Relaxed surfaces of Zr3N4 (R-3m)

Miller indices refer to the conventional cell with roughly a = 3.4 Å, c = 25.4 Å. A slab's termination, or an adsorbate's site, needn't be the most stable one. Unless it was free, the lattice is the bulk crystal's, which may come from another functional.

A (0001) slab (8 N and 6 Zr atoms), relaxed in r2SCAN:
14
Lattice="3.4322 0 0 -1.7161 2.9724 0 0 0 30.1536" pbc="T T F"
N 0 0 7.422
Zr 1.716 0.991 8.041
N 0 1.982 9.714
Zr 0 0 10.848
N 1.716 0.991 11.987
Zr 0 1.982 13.674
N 0 0 14.199
N 0 1.982 15.955
Zr 0 0 16.479
N 1.716 0.991 18.167
Zr 0 1.982 19.305
N 0 0 20.439
Zr 1.716 0.991 22.113
N 0 1.982 22.732

A (10-11) slab (16 N and 12 Zr atoms), relaxed in r2SCAN:
28
Lattice="3.4322 0 0 -1.7161 8.5121 0 0 0 26.0896" pbc="T T F"
N 1.716 7.391 7.388
Zr 0 6.497 7.937
N 1.716 1.537 8.246
N 0 4.452 8.161
Zr 0 0.519 8.761
Zr 1.716 3.489 8.774
N 0 7.415 9.884
N 0 1.386 10.801
N 1.716 3.939 10.817
Zr 1.716 6.151 11.119
Zr 1.716 0.47 11.646
Zr 0 3.353 11.983
N 0 5.593 12.093
N 1.716 7.714 12.793
N 1.716 1.836 13.297
N 0 3.957 13.997
Zr 0 6.197 14.106
Zr 0 0.568 14.443
Zr 1.716 3.399 14.971
N 1.716 5.611 15.273
N 0 8.164 15.289
N 0 2.136 16.205
Zr 1.716 0.519 17.328
Zr 1.716 6.061 17.315
N 1.716 8.013 17.844
N 0 5.099 17.929
Zr 0 3.053 18.153
N 1.716 2.159 18.702
